Relaxed surfaces of NbK5O5 (C2/c)

Miller indices refer to the conventional cell with roughly a = 7.0 Å, b = 11.4 Å, c = 11.3 Å, beta = 109.0°. A slab's termination, or an adsorbate's site, needn't be the most stable one. Unless it was free, the lattice is the bulk crystal's, which may come from another functional.

A (010) slab (20 K, 4 Nb and 20 O atoms), relaxed in r2SCAN:
44
Lattice="6.8789 0 0 3.3711 10.3274 0 0 0 25.544" pbc="T T F"
K 4.282 2.582 7.715
K 7.707 5.942 8.108
K 4.229 9.549 8.108
O 2.136 1.287 8.3
O 6.428 3.877 8.3
O 6.296 1.163 8.749
O 2.269 4 8.749
K 4.469 5.604 8.669
K 7.466 9.887 8.669
Nb 0.843 2.582 8.949
O 5.968 7.746 9.084
O 0.843 2.582 10.835
O 4.467 6.411 11.041
Nb 5.968 7.746 11.02
O 7.468 9.08 11.041
K 6.285 0.42 11.22
K 2.279 4.744 11.22
K 2.893 0.979 11.619
K 5.672 4.185 11.619
O 7.051 6.494 11.991
K 2.528 7.746 12.002
O 4.884 8.997 11.991
K 0.843 2.582 13.542
O 5.366 1.33 13.553
O 3.199 3.834 13.553
K 4.578 6.142 13.925
K 7.357 9.349 13.925
K 7.971 5.583 14.324
K 3.965 9.908 14.324
O 2.782 1.248 14.503
Nb 4.282 2.582 14.524
O 5.783 3.916 14.503
O 2.528 7.746 14.709
O 4.282 2.582 16.46
Nb 2.528 7.746 16.595
O 7.981 6.327 16.795
O 3.954 9.164 16.795
K 2.784 0.441 16.875
K 5.781 4.723 16.875
O 3.822 6.451 17.244
O 8.114 9.04 17.244
K 6.021 0.778 17.436
K 2.543 4.386 17.436
K 5.968 7.746 17.829

A (010) slab with H added as an adsorbate (1 H, 20 K, 4 Nb and 20 O atoms), relaxed in RPBE with the first 29 atoms held:
45
Lattice="7.1519 0 0 3.4302 10.7917 0 0 0 25.7525" pbc="T T F"
K 4.433 2.698 6.512
K 7.954 6.1 6.842
K 4.343 10.087 6.842
O 2.197 1.395 7.093
O 6.67 4.001 7.093
K 4.627 5.906 7.416
K 7.67 10.281 7.416
O 6.579 1.245 7.496
O 2.288 4.151 7.496
Nb 0.858 2.698 7.719
O 6.149 8.094 7.851
O 0.858 2.698 9.622
O 4.655 6.69 9.834
Nb 6.149 8.094 9.807
O 7.643 9.497 9.834
K 6.409 0.59 10.033
K 2.458 4.806 10.033
K 2.856 0.923 10.411
K 6.011 4.473 10.411
K 2.573 8.094 10.635
O 7.297 6.851 10.75
O 5 9.336 10.75
O 5.582 1.455 12.503
O 3.285 3.94 12.503
K 0.858 2.698 12.618
K 4.572 6.319 12.842
K 7.726 9.869 12.842
K 8.124 5.986 13.22
K 4.173 10.202 13.22
O 2.986 1.295 13.448
Nb 4.445 2.719 13.439
O 5.944 4.153 13.374
O 9.66 8.067 13.872
O 4.479 2.796 15.382
Nb 9.412 7.791 15.732
K 6.006 4.784 15.883
O 8.086 6.477 15.866
K 3.172 0.711 15.984
O 4.594 10.106 16.102
O 3.781 6.998 16.495
O 8.681 9.31 16.546
H 3.952 9.527 16.541
K 6.374 0.986 16.814
K 2.744 4.518 16.951
K 6.15 8.161 17.25

A (010) slab (20 K, 4 Nb and 20 O atoms), relaxed in RPBE with the first 29 atoms held:
44
Lattice="7.1519 0 0 3.4302 10.7917 0 0 0 25.7525" pbc="T T F"
K 4.433 2.698 6.512
K 7.954 6.1 6.842
K 4.343 10.087 6.842
O 2.197 1.395 7.093
O 6.67 4.001 7.093
K 4.627 5.906 7.416
K 7.67 10.281 7.416
O 6.579 1.245 7.496
O 2.288 4.151 7.496
Nb 0.858 2.698 7.719
O 6.149 8.094 7.851
O 0.858 2.698 9.622
O 4.655 6.69 9.834
Nb 6.149 8.094 9.807
O 7.643 9.497 9.834
K 6.409 0.59 10.033
K 2.458 4.806 10.033
K 2.856 0.923 10.411
K 6.011 4.473 10.411
K 2.573 8.094 10.635
O 7.297 6.851 10.75
O 5 9.336 10.75
O 5.582 1.455 12.503
O 3.285 3.94 12.503
K 0.858 2.698 12.618
K 4.572 6.319 12.842
K 7.726 9.869 12.842
K 8.124 5.986 13.22
K 4.173 10.202 13.22
O 2.94 1.295 13.418
Nb 4.434 2.698 13.445
O 5.928 4.101 13.418
O 2.574 8.093 13.627
O 4.433 2.699 15.402
Nb 2.573 8.094 15.53
K 2.911 0.511 15.838
K 5.956 4.887 15.838
O 8.297 6.641 15.756
O 4.003 9.55 15.755
O 8.384 9.398 16.15
O 3.916 6.793 16.154
K 6.236 0.705 16.406
K 2.632 4.696 16.415
K 6.149 8.095 16.739
